Relaxed structures from a DFT study of the reaction GeH2C4H9* → GeH2* + H* + CH2C(CH3)2(g) (β-hydride elimination; the group's β H atom goes to a surface Si atom that is three or more bonds from its site) at the two atoms of one dimer (Si-GeH2C4H9 and Si-H) on otherwise clean Si(001)-2×1

They can include metastable forms and reference structures, such as a clean host or a free molecule. Learned potentials proposed many of the starting structures, and made any amorphous part.

A slab (C4GeH44Si112), relaxed in r2SCAN+rVV10 with the first 64 atoms held:
161
Lattice="15.3748 0 0 0 15.3748 0 0 0 27.5" pbc="T T F"
H 1.922 0.789 6
H 5.766 0.789 6
H 9.609 0.789 6
H 13.453 0.789 6
H 1.922 3.055 6
H 5.766 3.055 6
H 9.609 3.055 6
H 13.453 3.055 6
H 1.922 4.633 6
H 5.766 4.633 6
H 9.609 4.633 6
H 13.453 4.633 6
H 1.922 6.899 6
H 5.766 6.899 6
H 9.609 6.899 6
H 13.453 6.899 6
H 1.922 8.476 6
H 5.766 8.476 6
H 9.609 8.476 6
H 13.453 8.476 6
H 1.922 10.742 6
H 5.766 10.742 6
H 9.609 10.742 6
H 13.453 10.742 6
H 1.922 12.32 6
H 5.766 12.32 6
H 9.609 12.32 6
H 13.453 12.32 6
H 1.922 14.586 6
H 5.766 14.586 6
H 9.609 14.586 6
H 13.453 14.586 6
Si 1.922 1.922 6.968
Si 5.766 1.922 6.968
Si 9.609 1.922 6.968
Si 13.453 1.922 6.968
Si 1.922 5.766 6.968
Si 5.766 5.766 6.968
Si 9.609 5.766 6.968
Si 13.453 5.766 6.968
Si 1.922 9.609 6.968
Si 5.766 9.609 6.968
Si 9.609 9.609 6.968
Si 13.453 9.609 6.968
Si 1.922 13.453 6.968
Si 5.766 13.453 6.968
Si 9.609 13.453 6.968
Si 13.453 13.453 6.968
Si 0 1.922 8.327
Si 3.844 1.922 8.327
Si 7.687 1.922 8.327
Si 11.531 1.922 8.327
Si 0 5.766 8.327
Si 3.844 5.766 8.327
Si 7.687 5.766 8.327
Si 11.531 5.766 8.327
Si 0 9.609 8.327
Si 3.844 9.609 8.327
Si 7.687 9.609 8.327
Si 11.531 9.609 8.327
Si 0 13.453 8.327
Si 3.844 13.453 8.327
Si 7.687 13.453 8.327
Si 11.531 13.453 8.327
Si 3.908 0 9.682
Si 7.673 0 9.686
Si 11.597 0 9.681
Si 15.36 0 9.688
Si 3.865 3.843 9.686
Si 7.63 3.844 9.689
Si 11.541 3.842 9.685
Si 15.312 3.841 9.678
Si 3.905 7.687 9.683
Si 7.659 7.687 9.679
Si 11.588 7.687 9.678
Si 15.358 7.687 9.684
Si 3.866 11.531 9.686
Si 7.631 11.53 9.689
Si 11.546 11.533 9.683
Si 15.315 11.533 9.679
Si 9.644 0.004 10.939
Si 1.891 3.839 10.934
Si 1.951 7.687 10.943
Si 9.628 7.687 10.926
Si 1.894 11.531 10.939
Si 1.956 15.373 10.945
Si 9.582 3.851 10.96
Si 9.588 11.529 10.955
Si 5.793 0 11.143
Si 13.481 0.001 11.143
Si 5.741 3.846 11.148
Si 13.423 3.834 11.129
Si 5.787 7.688 11.146
Si 13.475 7.687 11.132
Si 5.741 11.527 11.149
Si 13.426 11.54 11.13
Si 1.919 1.922 12.269
Si 9.61 1.919 12.277
Si 1.913 5.759 12.261
Si 9.57 5.783 12.265
Si 1.919 9.611 12.269
Si 9.58 9.597 12.256
Si 1.922 13.449 12.271
Si 9.617 13.461 12.27
Si 13.454 5.756 12.527
Si 13.461 9.617 12.526
Si 5.763 1.92 12.554
Si 13.447 1.922 12.554
Si 5.775 5.767 12.559
Si 5.775 9.607 12.561
Si 5.762 13.455 12.552
Si 13.454 13.454 12.552
Si 3.734 1.808 13.809
Si 11.423 1.805 13.819
Si 0.102 2.027 13.803
Si 7.79 2.025 13.811
Si 0.094 5.637 13.791
Si 7.807 5.733 13.811
Si 11.418 5.805 13.755
Si 3.732 5.856 13.789
Si 3.736 9.501 13.802
Si 11.424 9.569 13.751
Si 0.098 9.73 13.796
Si 7.817 9.651 13.796
Si 0.106 13.339 13.805
Si 7.795 13.367 13.797
Si 3.735 13.553 13.811
Si 11.43 13.582 13.812
Si 2.844 3.835 14.539
Si 10.493 3.813 14.536
Si 0.946 7.681 14.506
Si 10.514 11.569 14.523
Si 0.983 15.371 14.538
Si 8.687 0.008 14.552
Si 2.854 11.524 14.556
Si 8.342 7.697 15.024
Si 10.741 7.689 15.008
Si 8.284 3.868 15.224
Si 3.157 7.671 15.213
Si 8.307 11.524 15.195
Si 10.914 0.003 15.287
Si 0.617 3.838 15.27
Si 0.619 11.529 15.276
Si 3.204 15.369 15.265
H 11.333 7.691 16.376
H 5.253 8.728 16.563
H 6.428 10.032 16.722
C 6.025 9.145 17.221
Ge 7.481 7.833 17.254
H 7.002 6.446 17.686
H 3.531 10.203 17.66
H 4.753 11.482 17.791
H 8.587 8.271 18.219
C 4.325 10.612 18.296
H 4.038 7.855 18.634
C 5.388 9.542 18.553
H 6.165 9.979 19.194
H 3.863 10.952 19.225
C 4.78 8.343 19.273
H 5.536 7.599 19.534
H 4.281 8.65 20.194

A slab (C4GeH44Si112), relaxed in r2SCAN+rVV10 with the first 64 atoms held:
161
Lattice="15.3748 0 0 0 15.3748 0 0 0 27.5" pbc="T T F"
H 1.922 0.789 6
H 5.766 0.789 6
H 9.609 0.789 6
H 13.453 0.789 6
H 1.922 3.055 6
H 5.766 3.055 6
H 9.609 3.055 6
H 13.453 3.055 6
H 1.922 4.633 6
H 5.766 4.633 6
H 9.609 4.633 6
H 13.453 4.633 6
H 1.922 6.899 6
H 5.766 6.899 6
H 9.609 6.899 6
H 13.453 6.899 6
H 1.922 8.476 6
H 5.766 8.476 6
H 9.609 8.476 6
H 13.453 8.476 6
H 1.922 10.742 6
H 5.766 10.742 6
H 9.609 10.742 6
H 13.453 10.742 6
H 1.922 12.32 6
H 5.766 12.32 6
H 9.609 12.32 6
H 13.453 12.32 6
H 1.922 14.586 6
H 5.766 14.586 6
H 9.609 14.586 6
H 13.453 14.586 6
Si 1.922 1.922 6.968
Si 5.766 1.922 6.968
Si 9.609 1.922 6.968
Si 13.453 1.922 6.968
Si 1.922 5.766 6.968
Si 5.766 5.766 6.968
Si 9.609 5.766 6.968
Si 13.453 5.766 6.968
Si 1.922 9.609 6.968
Si 5.766 9.609 6.968
Si 9.609 9.609 6.968
Si 13.453 9.609 6.968
Si 1.922 13.453 6.968
Si 5.766 13.453 6.968
Si 9.609 13.453 6.968
Si 13.453 13.453 6.968
Si 0 1.922 8.327
Si 3.844 1.922 8.327
Si 7.687 1.922 8.327
Si 11.531 1.922 8.327
Si 0 5.766 8.327
Si 3.844 5.766 8.327
Si 7.687 5.766 8.327
Si 11.531 5.766 8.327
Si 0 9.609 8.327
Si 3.844 9.609 8.327
Si 7.687 9.609 8.327
Si 11.531 9.609 8.327
Si 0 13.453 8.327
Si 3.844 13.453 8.327
Si 7.687 13.453 8.327
Si 11.531 13.453 8.327
Si 3.859 0 9.686
Si 7.623 0 9.682
Si 11.544 0 9.688
Si 15.308 0 9.682
Si 3.903 3.842 9.679
Si 7.675 3.843 9.686
Si 11.592 3.843 9.687
Si 15.353 3.844 9.689
Si 3.858 7.687 9.684
Si 7.63 7.688 9.677
Si 11.562 7.687 9.677
Si 15.312 7.688 9.684
Si 3.902 11.533 9.678
Si 7.674 11.532 9.685
Si 11.592 11.532 9.686
Si 15.353 11.53 9.688
Si 1.889 0 10.94
Si 9.574 -0.001 10.945
Si 1.951 3.843 10.941
Si 1.891 7.686 10.944
Si 9.593 7.685 10.92
Si 1.95 11.529 10.941
Si 9.638 3.844 10.952
Si 9.638 11.529 10.952
Si 5.738 0.001 11.142
Si 13.423 0.001 11.145
Si 5.791 3.838 11.131
Si 5.74 7.687 11.13
Si 13.43 7.686 11.147
Si 5.79 11.538 11.13
Si 13.477 11.528 11.15
Si 13.477 3.847 11.151
Si 9.653 9.595 12.246
Si 1.924 1.921 12.267
Si 9.606 1.918 12.278
Si 1.924 5.764 12.271
Si 9.651 5.776 12.25
Si 1.923 9.609 12.272
Si 1.921 13.452 12.265
Si 9.607 13.454 12.28
Si 5.755 5.762 12.529
Si 5.755 9.615 12.527
Si 5.768 13.453 12.548
Si 5.768 1.923 12.551
Si 13.453 1.921 12.557
Si 13.444 5.768 12.564
Si 13.443 9.606 12.562
Si 13.452 13.455 12.555
Si 7.803 5.81 13.732
Si 7.805 9.561 13.724
Si 0.111 1.814 13.806
Si 7.789 1.807 13.818
Si 3.741 2.035 13.803
Si 11.425 2.02 13.813
Si 3.741 5.661 13.804
Si 11.404 5.72 13.807
Si 0.107 5.872 13.805
Si 0.104 9.497 13.804
Si 3.743 9.721 13.806
Si 11.404 9.656 13.804
Si 3.739 13.353 13.796
Si 11.425 13.357 13.814
Si 0.108 13.561 13.803
Si 7.787 13.566 13.818
Si 2.861 0.006 14.538
Si 0.997 3.845 14.539
Si 8.713 3.818 14.535
Si 0.986 11.528 14.534
Si 8.709 11.553 14.532
Si 10.526 0.001 14.552
Si 2.868 7.692 14.55
Si 8.438 7.685 15.011
Si 10.847 7.69 14.995
Si 10.923 3.863 15.229
Si 10.921 11.512 15.228
Si 0.638 -0.001 15.263
Si 8.298 -0.001 15.28
Si 3.224 3.847 15.266
Si 0.639 7.686 15.264
Si 3.213 11.541 15.252
H 11.355 7.692 16.398
H 6.029 9.942 16.48
H 5.923 6.835 16.713
Ge 7.132 7.737 17.005
C 6.57 9.582 17.365
H 7.489 10.176 17.437
H 3.82 9.45 17.608
H 4.966 11.73 18.025
H 7.873 7.155 18.21
H 4.473 7.993 18.371
C 4.361 9.073 18.483
C 5.705 9.783 18.614
C 5.501 11.276 18.864
H 6.454 11.795 18.98
H 3.736 9.254 19.359
H 6.24 9.36 19.474
H 4.91 11.444 19.767

A slab (GeH36Si112), relaxed in r2SCAN+rVV10 with the first 64 atoms held:
149
Lattice="15.3748 0 0 0 15.3748 0 0 0 27.5" pbc="T T F"
H 1.922 0.789 6
H 5.766 0.789 6
H 9.609 0.789 6
H 13.453 0.789 6
H 1.922 3.055 6
H 5.766 3.055 6
H 9.609 3.055 6
H 13.453 3.055 6
H 1.922 4.633 6
H 5.766 4.633 6
H 9.609 4.633 6
H 13.453 4.633 6
H 1.922 6.899 6
H 5.766 6.899 6
H 9.609 6.899 6
H 13.453 6.899 6
H 1.922 8.476 6
H 5.766 8.476 6
H 9.609 8.476 6
H 13.453 8.476 6
H 1.922 10.742 6
H 5.766 10.742 6
H 9.609 10.742 6
H 13.453 10.742 6
H 1.922 12.32 6
H 5.766 12.32 6
H 9.609 12.32 6
H 13.453 12.32 6
H 1.922 14.586 6
H 5.766 14.586 6
H 9.609 14.586 6
H 13.453 14.586 6
Si 1.922 1.922 6.968
Si 5.766 1.922 6.968
Si 9.609 1.922 6.968
Si 13.453 1.922 6.968
Si 1.922 5.766 6.968
Si 5.766 5.766 6.968
Si 9.609 5.766 6.968
Si 13.453 5.766 6.968
Si 1.922 9.609 6.968
Si 5.766 9.609 6.968
Si 9.609 9.609 6.968
Si 13.453 9.609 6.968
Si 1.922 13.453 6.968
Si 5.766 13.453 6.968
Si 9.609 13.453 6.968
Si 13.453 13.453 6.968
Si 0 1.922 8.327
Si 3.844 1.922 8.327
Si 7.687 1.922 8.327
Si 11.531 1.922 8.327
Si 0 5.766 8.327
Si 3.844 5.766 8.327
Si 7.687 5.766 8.327
Si 11.531 5.766 8.327
Si 0 9.609 8.327
Si 3.844 9.609 8.327
Si 7.687 9.609 8.327
Si 11.531 9.609 8.327
Si 0 13.453 8.327
Si 3.844 13.453 8.327
Si 7.687 13.453 8.327
Si 11.531 13.453 8.327
Si 3.862 0 9.681
Si 7.623 0 9.685
Si 11.549 0 9.692
Si 15.317 0 9.68
Si 3.89 3.842 9.682
Si 7.656 3.841 9.683
Si 11.599 3.843 9.682
Si 15.367 3.842 9.683
Si 3.85 7.687 9.689
Si 7.624 7.687 9.684
Si 11.564 7.687 9.683
Si 15.32 7.687 9.683
Si 3.89 11.533 9.681
Si 7.656 11.534 9.683
Si 11.6 11.532 9.682
Si 15.367 11.532 9.683
Si 1.897 0 10.936
Si 9.632 3.83 10.926
Si 9.591 7.687 10.929
Si 9.632 11.545 10.926
Si 9.574 0 10.951
Si 1.947 3.857 10.96
Si 1.888 7.687 10.958
Si 1.947 11.518 10.96
Si 5.738 0 11.143
Si 13.432 -0.001 11.142
Si 5.777 3.837 11.137
Si 13.49 3.842 11.135
Si 5.737 7.687 11.14
Si 13.435 7.687 11.147
Si 5.777 11.538 11.137
Si 13.49 11.531 11.136
Si 9.638 5.754 12.236
Si 9.638 9.621 12.235
Si 1.922 1.918 12.259
Si 9.618 1.926 12.282
Si 1.932 5.769 12.289
Si 1.932 9.606 12.288
Si 9.618 13.449 12.282
Si 1.922 13.457 12.26
Si 13.481 1.923 12.547
Si 5.691 5.758 12.54
Si 13.497 5.756 12.548
Si 5.69 9.617 12.54
Si 13.498 9.617 12.55
Si 13.481 13.451 12.546
Si 5.749 1.918 12.554
Si 5.749 13.456 12.554
Si 11.437 5.604 13.749
Si 7.766 5.721 13.71
Si 7.765 9.653 13.709
Si 11.436 9.77 13.749
Si 0.127 1.821 13.805
Si 7.782 1.793 13.812
Si 3.724 2.03 13.809
Si 11.453 2.023 13.8
Si 3.689 5.737 13.83
Si 0.127 5.9 13.835
Si 0.127 9.473 13.836
Si 3.688 9.639 13.829
Si 3.725 13.344 13.809
Si 11.453 13.352 13.801
Si 0.127 13.552 13.806
Si 7.782 13.581 13.812
Si 2.84 0 14.537
Si 10.568 0 14.541
Si 8.739 3.772 14.542
Si 1.002 3.863 14.528
Si 1.003 11.509 14.528
Si 8.738 11.602 14.542
Si 10.858 7.687 14.687
Si 8.473 7.687 14.774
Si 3.079 7.688 15.021
Si 3.22 3.863 15.231
Si 3.221 11.512 15.234
Si 0.619 -0.001 15.266
Si 8.343 0 15.265
Si 10.954 3.836 15.271
Si 0.644 7.687 15.333
Si 10.953 11.538 15.271
H 11.054 7.688 16.308
H 3.761 7.688 16.353
Ge 9.319 7.688 16.952
H 9.537 6.419 17.77
H 9.536 8.958 17.768
